Crystal record: Hf10Al6N (P-31m)

Hf10Al6N was derived from Hf10Ga6N (P-31m; itself a constructed crystal) by replacing Ga by Al.

How was it computed?
VASP relaxed the cell in r2SCAN, with PBE PAW potentials (N, Al, Hf_pv), a 520 eV cutoff, Gaussian smearing of 0.1 eV. That geometry also served for MS-B86bl (VASP). A copy was also relaxed with PBEsol (VASP) and the machine-learned potential PET-OMat-S.

Computing times, on virtual CPUs of a shared Intel Xeon server
Method | k-points | One run
r2SCAN (VASP) | 5×5×6 | 3.8 min on 8 CPUs
PBEsol (VASP) | 5×5×6 | 4.3 min on 2 CPUs
MS-B86bl (VASP) | 5×5×6 | 8.6 min on 2 CPUs
PET-OMat-S | n/a | under 1 s on 1 CPU
One run is the wall time to compute the 17-atom cell from scratch, at fixed geometry with those k-points, plus any analysis of its bands, orbitals and charges, which differs between methods.

A machine-learned potential finds that this structure, once disturbed, distorts and gains at least 18 meV per atom. MS-B86bl is a meta-GGA “made simple”, meant for molecules on metals. The density of states is a broadened average over interpolated bands, and can be 20% or more from the value at the Fermi level itself.

Where are the atoms?
{"space_group": "P-31m (No. 162)", "abc_angstrom": [8.05, 8.05, 5.654], "angles": [90, 90, 120], "sites": [["N", "1a", 0, 0, 0], ["Al", "6k", 0, 0.5992, 0.2539], ["Hf", "2c", 0.3333, 0.6667, 0], ["Hf", "2d", 0.3333, 0.6667, 0.5], ["Hf", "6k", 0, 0.2314, 0.2392]]}

What does the calculation predict?
Property | r2SCAN | PBEsol | PET-OMat-S | MS-B86bl
Formation energy (eV/atom) | −0.571 | −0.525 | −0.495 | n/a
Volume per atom (Å³) | 18.67 | 18.32 | 18.87 | n/a
Density of states within 0.4 eV of E_F (states/eV per atom) | 0.68 | 0.79 | n/a | 0.74

It has no band gap in r2SCAN, and the states at the Fermi level are mainly Hf d.

What is known of its stability?
At 0 K, PET-OMat-S finds it unstable, with imaginary vibration at the zone centre (down to 52i cm⁻¹).